Relaxed surfaces of IrNi3Se5As3 (P1)

Miller indices refer to the conventional cell with roughly a = 5.9 Å, b = 5.9 Å, c = 5.9 Å, alpha = 90.1°, beta = 90.0°, gamma = 90.0°. A slab's termination, or an adsorbate's site, needn't be the most stable one. Unless it was free, the lattice is the bulk crystal's, which may come from another functional.

A (100) slab (6 As, 2 Ir, 6 Ni and 10 Se atoms), relaxed in RPBE with the first 12 atoms held:
24
Lattice="5.9858 0 0 -0.0183 5.9923 0 0 0 24.7817" pbc="T T F"
Se 3.969 3.865 5.875
Se 0.884 5.233 5.904
Ni 3.068 5.945 6.743
Ni 0.089 3.059 6.758
Se 2.353 2.278 7.074
As 5.385 0.721 7.276
As 5.216 3.743 8.915
As 2.256 5.305 8.894
Ir 0.003 0.002 9.6
Ni 2.98 3.063 9.629
Se 3.676 0.754 10.363
Se 0.702 2.341 10.354
Se 3.704 3.769 11.912
Se 0.686 5.326 11.962
Ni 3.011 0.056 12.676
Ni -0.01 3.046 12.673
Se 2.277 2.324 13.337
As 5.263 0.816 13.355
As 5.356 3.854 15.032
As 2.405 5.39 15.035
Ir 0.132 0.182 15.496
Ni 3.109 3.09 15.469
Se 3.888 0.94 16.35
Se 0.931 2.453 16.361

A (100) slab (6 As, 2 Ir, 6 Ni and 10 Se atoms), relaxed in RPBE with the first 12 atoms held:
24
Lattice="5.9858 0 0 -0.0183 5.9923 0 0 0 24.7817" pbc="T T F"
Se 3.871 0.913 5.908
Se 0.913 2.43 5.892
Ir 0.118 0.153 6.76
Ni 3.092 3.069 6.784
As 5.339 3.826 7.229
As 2.393 5.371 7.232
As 5.257 0.779 8.9
Se 2.245 2.316 8.898
Ni 3.004 0.046 9.608
Ni 5.954 3.024 9.601
Se 0.684 5.306 10.318
Se 3.697 3.772 10.363
Se 3.646 0.737 11.933
Se 0.691 2.334 11.938
Ni 2.961 3.058 12.574
Ir 5.944 5.967 12.678
As 5.174 3.727 13.338
As 2.221 5.249 13.356
As 5.329 0.67 15.003
Se 2.289 2.215 15.246
Ni 0.026 3.007 15.52
Ni 3.009 5.879 15.536
Se 3.902 3.791 16.402
Se 0.825 5.177 16.365

A (100) slab with H added as an adsorbate (12 As, 1 H, 4 Ir, 12 Ni and 20 Se atoms), relaxed in RPBE with the first 24 atoms held:
49
Lattice="5.9676 5.9923 0 -6.0041 5.9923 0 0 0 24.7817" pbc="T T F"
Se -2.017 3.865 5.875
Se -5.102 5.233 5.904
Se 0.884 5.233 5.904
Se -2.035 9.857 5.875
Ni -2.918 5.945 6.743
Ni 3.068 5.945 6.743
Ni 0.089 3.059 6.758
Ni 0.071 9.052 6.758
Se -3.651 8.27 7.074
Se 2.335 8.27 7.074
As -0.601 0.721 7.276
As -0.619 6.713 7.276
As -0.77 3.743 8.915
As -3.73 5.305 8.894
As 2.256 5.305 8.894
As -0.788 9.736 8.915
Ni -3.006 3.063 9.629
Ni 2.98 3.063 9.629
Ir -6.001 5.994 9.6
Ir -0.015 5.994 9.6
Se 0.702 2.341 10.354
Se -2.329 6.747 10.363
Se 3.657 6.747 10.363
Se 0.683 8.333 10.354
Se -2.299 3.787 11.912
Se 3.701 3.763 11.93
Se -5.322 5.342 11.964
Se 0.685 5.33 11.97
Ni -0.031 3.048 12.656
Ni -3.014 6.048 12.683
Ni 3.016 6.063 12.674
Ni -0.04 9.048 12.697
Se 2.254 2.323 13.348
Se 2.246 8.327 13.344
As -0.719 0.821 13.366
As -0.76 6.804 13.366
As -0.635 3.822 15.026
As 2.42 5.381 15.048
As -3.594 5.374 15.051
As -0.646 9.826 15.098
Ni -2.88 3.057 15.48
Ir 0.11 6.149 15.489
Ni -2.9 9.056 15.479
Ir -5.865 6.121 15.622
Se -2.115 6.906 16.349
Se 0.911 2.45 16.373
Se 3.831 6.896 16.417
Se 0.92 8.388 16.371
H -5.493 5.621 17.119

A (100) slab with H added as an adsorbate (12 As, 1 H, 4 Ir, 12 Ni and 20 Se atoms), relaxed in RPBE with the first 24 atoms held:
49
Lattice="5.9676 5.9923 0 -6.0041 5.9923 0 0 0 24.7817" pbc="T T F"
Se -2.017 3.865 5.875
Se -5.102 5.233 5.904
Se 0.884 5.233 5.904
Se -2.035 9.857 5.875
Ni -2.918 5.945 6.743
Ni 3.068 5.945 6.743
Ni 0.089 3.059 6.758
Ni 0.071 9.052 6.758
Se -3.651 8.27 7.074
Se 2.335 8.27 7.074
As -0.601 0.721 7.276
As -0.619 6.713 7.276
As -0.77 3.743 8.915
As -3.73 5.305 8.894
As 2.256 5.305 8.894
As -0.788 9.736 8.915
Ni -3.006 3.063 9.629
Ni 2.98 3.063 9.629
Ir -6.001 5.994 9.6
Ir -0.015 5.994 9.6
Se 0.702 2.341 10.354
Se -2.329 6.747 10.363
Se 3.657 6.747 10.363
Se 0.683 8.333 10.354
Se -2.275 3.775 11.9
Se 3.716 3.779 11.912
Se -5.302 5.327 11.962
Se 0.688 5.321 11.96
Ni -0.012 3.056 12.698
Ni -2.98 6.043 12.698
Ni 2.988 6.052 12.662
Ni -0.022 9.034 12.665
As -0.73 0.816 13.348
Se 2.292 2.335 13.34
Se 2.25 8.317 13.32
As -0.739 6.798 13.357
As -0.666 3.839 15.033
As -3.61 5.373 15.026
As 2.367 5.424 14.998
As -0.644 9.83 14.989
Ir 0.091 0.163 15.492
Ni -2.915 3.073 15.469
Ni 3.075 3.121 15.497
Ir 0.076 6.157 15.513
Se 0.866 2.431 16.379
Se -2.154 6.878 16.365
Se 3.833 6.912 16.354
Se 0.876 8.437 16.377
H 3.445 3.718 16.789

A (100) slab with S added as an adsorbate (12 As, 4 Ir, 12 Ni, 1 S and 20 Se atoms), relaxed in RPBE with the first 24 atoms held:
49
Lattice="5.9676 5.9923 0 -6.0041 5.9923 0 0 0 24.7817" pbc="T T F"
Se -2.017 3.865 5.875
Se -5.102 5.233 5.904
Se 0.884 5.233 5.904
Se -2.035 9.857 5.875
Ni -2.918 5.945 6.743
Ni 3.068 5.945 6.743
Ni 0.089 3.059 6.758
Ni 0.071 9.052 6.758
Se -3.651 8.27 7.074
Se 2.335 8.27 7.074
As -0.601 0.721 7.276
As -0.619 6.713 7.276
As -0.77 3.743 8.915
As -3.73 5.305 8.894
As 2.256 5.305 8.894
As -0.788 9.736 8.915
Ni -3.006 3.063 9.629
Ni 2.98 3.063 9.629
Ir -6.001 5.994 9.6
Ir -0.015 5.994 9.6
Se 0.702 2.341 10.354
Se -2.329 6.747 10.363
Se 3.657 6.747 10.363
Se 0.683 8.333 10.354
Se 3.661 3.737 11.958
Se -2.331 3.786 11.962
Se -5.328 5.326 11.994
Se 0.648 5.307 11.976
Ni -3.033 6.071 12.527
Ni -0.078 2.999 12.689
Ni 2.971 6.034 12.704
Ni -0.076 9.025 12.704
As -0.829 6.779 13.345
As -0.744 0.76 13.449
Se -3.796 8.202 13.36
Se 2.199 8.322 13.391
As -0.773 3.747 15.026
As 2.282 5.306 15.029
As -0.752 9.751 15.078
Ir -0.039 6.066 15.476
Ni -3.018 8.979 15.487
Ni 2.984 8.913 15.591
Ir -0.038 0.084 15.675
As -3.769 5.135 16.017
Se 0.785 2.424 16.376
Se 0.798 8.264 16.416
Se 3.678 6.771 16.463
Se -2.121 6.953 16.519
S -5.091 5.268 17.797

A (100) slab with S added as an adsorbate (12 As, 4 Ir, 12 Ni, 1 S and 20 Se atoms), relaxed in RPBE with the first 24 atoms held:
49
Lattice="5.9676 5.9923 0 -6.0041 5.9923 0 0 0 24.7817" pbc="T T F"
Se 0.913 2.43 5.892
Se -2.133 6.906 5.908
Se 3.853 6.906 5.908
Se 0.895 8.422 5.892
Ir 0.118 0.153 6.76
Ni -2.894 3.069 6.784
Ir 0.1 6.145 6.76
Ni -2.912 9.061 6.784
As -0.647 3.826 7.229
As -3.593 5.371 7.232
As 2.393 5.371 7.232
As -0.665 9.819 7.229
As -0.729 0.779 8.9
Se 2.245 2.316 8.898
As -0.747 6.771 8.9
Se 2.226 8.308 8.898
Ni -0.032 3.024 9.601
Ni -3 6.038 9.608
Ni 2.986 6.038 9.608
Ni -0.05 9.016 9.601
Se -5.302 5.306 10.318
Se 0.684 5.306 10.318
Se -2.289 3.772 10.363
Se 3.697 3.772 10.363
Se 0.69 2.351 11.935
Se -2.337 6.741 11.927
Se 3.634 6.727 11.915
Se 0.687 8.319 11.902
Ni -3.022 3.067 12.63
Ni 2.962 3.065 12.594
Ir -0.018 5.976 12.71
Ir -0.045 11.971 12.658
As -0.822 9.743 13.287
As -0.78 3.72 13.383
As -3.741 5.306 13.372
As 2.241 5.271 13.383
As -0.631 0.695 14.966
As -0.701 6.817 14.951
Se 2.279 8.361 14.989
Se 2.294 2.332 15.143
Ni -0.001 9.109 15.443
Ni -2.914 5.958 15.535
Ni 3.06 6.054 15.495
Ni -0.005 2.957 15.572
Se 3.871 3.937 16.342
Se -5.105 5.228 16.351
Se -1.997 3.883 16.492
Se 0.999 6.193 16.748
S 0.27 4.139 17.461

A (100) slab with S added as an adsorbate (12 As, 4 Ir, 12 Ni, 1 S and 20 Se atoms), relaxed in RPBE with the first 24 atoms held:
49
Lattice="5.9676 5.9923 0 -6.0041 5.9923 0 0 0 24.7817" pbc="T T F"
Se -2.017 3.865 5.875
Se -5.102 5.233 5.904
Se 0.884 5.233 5.904
Se -2.035 9.857 5.875
Ni -2.918 5.945 6.743
Ni 3.068 5.945 6.743
Ni 0.089 3.059 6.758
Ni 0.071 9.052 6.758
Se -3.651 8.27 7.074
Se 2.335 8.27 7.074
As -0.601 0.721 7.276
As -0.619 6.713 7.276
As -0.77 3.743 8.915
As -3.73 5.305 8.894
As 2.256 5.305 8.894
As -0.788 9.736 8.915
Ni -3.006 3.063 9.629
Ni 2.98 3.063 9.629
Ir -6.001 5.994 9.6
Ir -0.015 5.994 9.6
Se 0.702 2.341 10.354
Se -2.329 6.747 10.363
Se 3.657 6.747 10.363
Se 0.683 8.333 10.354
Se -2.308 3.791 11.903
Se 3.718 3.78 11.996
Se -5.332 5.341 12.004
Se 0.648 5.341 11.979
Ni -0.027 8.997 12.535
Ni -0.057 3.067 12.713
Ni -3.029 6.072 12.709
Ni 2.943 6.089 12.673
As -0.786 6.858 13.347
Se 2.16 8.349 13.31
As -0.783 0.827 13.393
Se 2.255 2.371 13.434
As -0.771 3.89 15.016
As -3.726 5.397 15.034
As 2.278 5.489 14.985
Ni -3.025 3.122 15.459
Ir -0.012 6.208 15.513
Ir 0.022 0.274 15.589
Ni 2.926 3.105 15.626
As -0.843 9.987 15.799
Se 0.733 2.51 16.424
Se -2.268 6.794 16.412
Se 3.719 7.017 16.393
Se 0.898 8.363 16.506
S 3.811 3.882 17.564

A (100) slab with S added as an adsorbate (12 As, 4 Ir, 12 Ni, 1 S and 20 Se atoms), relaxed in RPBE with the first 24 atoms held:
49
Lattice="5.9676 5.9923 0 -6.0041 5.9923 0 0 0 24.7817" pbc="T T F"
Se 0.913 2.43 5.892
Se -2.133 6.906 5.908
Se 3.853 6.906 5.908
Se 0.895 8.422 5.892
Ir 0.118 0.153 6.76
Ni -2.894 3.069 6.784
Ir 0.1 6.145 6.76
Ni -2.912 9.061 6.784
As -0.647 3.826 7.229
As -3.593 5.371 7.232
As 2.393 5.371 7.232
As -0.665 9.819 7.229
As -0.729 0.779 8.9
Se 2.245 2.316 8.898
As -0.747 6.771 8.9
Se 2.226 8.308 8.898
Ni -0.032 3.024 9.601
Ni -3 6.038 9.608
Ni 2.986 6.038 9.608
Ni -0.05 9.016 9.601
Se -5.302 5.306 10.318
Se 0.684 5.306 10.318
Se -2.289 3.772 10.363
Se 3.697 3.772 10.363
Se 0.699 2.339 11.919
Se -2.341 6.737 11.922
Se 3.632 6.738 11.929
Se 0.673 8.335 11.951
Ni -3.016 3.068 12.564
Ni 2.971 3.061 12.659
Ir -0.029 5.974 12.676
Ir 5.951 5.986 12.663
As -0.806 3.736 13.32
As -3.759 5.255 13.333
As 2.238 5.281 13.384
As -0.805 9.74 13.356
As -0.647 0.695 14.99
As -0.64 6.697 14.994
Se -3.748 8.18 15.088
Se 2.303 8.242 15.281
Ni 0.052 3.03 15.483
Ni -2.954 5.911 15.484
Ni 3.007 5.956 15.544
Ni 0.073 9.024 15.507
Se -5.109 5.202 16.33
Se -2.023 3.862 16.387
Se 0.842 5.21 16.362
Se -2.051 9.861 16.456
S -2.239 9.626 18.536

A (100) slab (12 As, 4 Ir, 12 Ni and 20 Se atoms), relaxed in RPBE with the first 24 atoms held:
48
Lattice="5.9676 5.9923 0 -6.0041 5.9923 0 0 0 24.7817" pbc="T T F"
Se -2.017 3.865 5.875
Se -5.102 5.233 5.904
Se 0.884 5.233 5.904
Se -2.035 9.857 5.875
Ni -2.918 5.945 6.743
Ni 3.068 5.945 6.743
Ni 0.089 3.059 6.758
Ni 0.071 9.052 6.758
Se -3.651 8.27 7.074
Se 2.335 8.27 7.074
As -0.601 0.721 7.276
As -0.619 6.713 7.276
As -0.77 3.743 8.915
As -3.73 5.305 8.894
As 2.256 5.305 8.894
As -0.788 9.736 8.915
Ni -3.006 3.063 9.629
Ni 2.98 3.063 9.629
Ir -6.001 5.994 9.6
Ir -0.015 5.994 9.6
Se 0.702 2.341 10.354
Se -2.329 6.747 10.363
Se 3.657 6.747 10.363
Se 0.683 8.333 10.354
Se -2.284 3.766 11.914
Se 3.702 3.767 11.912
Se -5.303 5.325 11.961
Se 0.683 5.325 11.961
Ni -0.011 3.046 12.675
Ni -2.993 6.047 12.677
Ni 2.992 6.046 12.676
Ni -0.032 9.038 12.674
Se 2.27 2.322 13.338
Se 2.251 8.314 13.338
As -0.725 0.814 13.355
As -0.743 6.806 13.355
As -0.636 3.853 15.034
As -3.586 5.391 15.035
As 2.4 5.393 15.034
As -0.654 9.845 15.034
Ir 0.126 0.182 15.499
Ni -2.883 3.089 15.469
Ir 0.108 6.175 15.498
Ni -2.901 9.083 15.47
Se 0.926 2.457 16.365
Se -2.122 6.931 16.351
Se 3.864 6.93 16.353
Se 0.907 8.448 16.365
